Ta2CuAl3 (R-3m)

This crystal was derived from Ta2CoAl3 (R-3m; itself a constructed crystal) by replacing Co by Cu.

How was it computed?
Structure relaxed by r2SCAN in our DFT code. Relaxed separately: PBEsol (our DFT code), the machine-learned potential MACE-MPA-0 and mBEEF (VASP).

Computing times, on virtual CPUs of a shared AMD EPYC server
Method | k-points | One run
r2SCAN (our DFT code) | 9×9×9 | 50 s on 1 CPU
PBEsol (our DFT code) | 9×9×9 | 36 s on 1 CPU
mBEEF (VASP) | 9×9×9 | not given
r2SCAN+SOC (our DFT code) | 9×9×9 | 2 min on 4 CPUs
HSE06 (VASP) | 8×8×8 | not given
MACE-MPA-0 | n/a | under 1 s on 1 CPU
One run is the wall time to compute the 6-atom cell from scratch, at fixed geometry with those k-points, plus any analysis of its bands, orbitals and charges, which differs between methods. HSE06 (VASP) takes its exact exchange from every second k-point along each axis.

mBEEF is a meta-GGA that was fitted to molecules, solids and adsorption together.

Where are the atoms?
Trigonal, R-3m (No. 166, hexagonal axes), with a = 5.097 Å, c = 11.878 Å
Al 9d (0, 1/2, 1/2)
Cu 3a (0, 0, 0)
Ta 6c (0, 0, 0.3778)

What is known of its stability?
At 0 K, PBEsol finds no imaginary vibration at the zone centre.

What does the calculation predict?
Property | r2SCAN | PBEsol | MACE-MPA-0 | mBEEF
Formation energy (eV/atom) | −0.429 | −0.360 | −0.306 | −0.382
Volume per atom (Å³) | 14.85 | 14.71 | 15.01 | 14.58
Bulk modulus (GPa) | n/a | 173 | 179 | n/a
Shear modulus (GPa) | n/a | 129 | 102 | n/a
Debye temperature from elasticity (K) | n/a | 493 | 443 | n/a
Highest TO phonon at Γ (cm⁻¹) | n/a | 551 | 507 | n/a

It has no band gap in r2SCAN. It has none in HSE06 either. The force field EAM disagrees on the shear modulus, giving 33 GPa.